Relaxed structures: P42/mnm GeO2(100) on I4/mmm Ba2ZrO4(001)

4 cells of GeO2(100) on 3 of Ba2ZrO4(001), with [001] along [1-10]; the film is strained by +2.8% and +0.8% in the plane and −1.9% along its normal. The learned potential PET-MAD placed the film on the substrate, for up to three pairs of terminations. DFT then relaxed up to 6 Å on each side of the interface, with the rest of the substrate held and the rest of the film rigid, and the same atoms of each slab alone.

The strained slab of P42/mnm GeO2(100) alone (32 Ge and 64 O atoms), relaxed in r2SCAN+rVV10:
96
Lattice="4.1816 4.1816 0 -8.3632 4.1816 0 0 0 30.24" pbc="T T F"
O 1.053 1.166 6.59
O -4.176 2.208 6.589
O 3.145 3.255 6.587
O -2.085 4.3 6.59
Ge -2.777 2.902 7.552
Ge -0.686 4.992 7.553
Ge -5.911 6.039 7.551
Ge -3.821 8.13 7.552
O -0.968 3.192 8.344
O -6.195 4.238 8.344
O 1.124 5.284 8.344
O -4.105 6.329 8.343
O -0.51 0.642 8.894
O 1.579 2.734 8.893
O -3.648 3.779 8.893
O -1.557 5.869 8.894
Ge -0.097 2.319 9.724
Ge -5.325 3.365 9.725
Ge 1.994 4.411 9.724
Ge -3.235 5.456 9.724
O -1.737 1.87 10.579
O 0.354 3.961 10.579
O -4.875 5.008 10.578
O -2.784 7.098 10.578
O 0.876 1.346 11.021
O -4.351 2.391 11.021
O 2.969 3.436 11.02
O -2.259 4.482 11.019
Ge -2.712 2.842 11.881
Ge -0.621 4.933 11.881
Ge -5.848 5.978 11.881
Ge -3.757 8.069 11.881
O -1.078 3.304 12.753
O -6.306 4.349 12.753
O 1.012 5.394 12.753
O -4.215 6.44 12.753
O -0.556 0.691 13.169
O 1.535 2.782 13.169
O -3.692 3.827 13.169
O -1.601 5.918 13.169
Ge -0.098 2.318 14.04
Ge -5.325 3.363 14.04
Ge 1.992 4.409 14.04
Ge -3.235 5.454 14.04
O -1.732 1.859 14.911
O 0.359 3.95 14.911
O -4.868 4.995 14.911
O -2.777 7.086 14.911
O 0.881 1.337 15.329
O -4.346 2.383 15.329
O 2.972 3.428 15.329
O -2.255 4.473 15.329
Ge -2.712 2.842 16.199
Ge -0.621 4.933 16.199
Ge -5.848 5.978 16.199
Ge -3.757 8.069 16.199
O -1.078 3.304 17.071
O -6.306 4.349 17.071
O 1.012 5.394 17.071
O -4.215 6.44 17.071
O -0.556 0.691 17.487
O 1.535 2.782 17.487
O -3.692 3.827 17.487
O -1.601 5.918 17.487
Ge -0.098 2.318 18.358
Ge -5.325 3.363 18.358
Ge 1.992 4.409 18.358
Ge -3.235 5.454 18.358
O -1.737 1.867 19.219
O 0.354 3.958 19.219
O -4.873 5.003 19.219
O -2.782 7.094 19.219
O 0.875 1.347 19.661
O -4.352 2.393 19.661
O 2.966 3.438 19.661
O -2.261 4.484 19.661
Ge -2.712 2.843 20.515
Ge -0.622 4.933 20.515
Ge -5.849 5.979 20.515
Ge -3.758 8.07 20.515
O -1.036 3.257 21.347
O -6.263 4.302 21.347
O 1.055 5.347 21.347
O -4.172 6.393 21.347
O -0.448 0.58 21.896
O 1.643 2.671 21.896
O -3.584 3.716 21.896
O -1.493 5.807 21.896
Ge -0.165 2.38 22.689
Ge -5.392 3.425 22.689
Ge 1.926 4.47 22.689
Ge -3.301 5.516 22.689
O -1.563 1.687 23.653
O 0.527 3.778 23.653
O -4.7 4.823 23.653
O -2.609 6.914 23.653
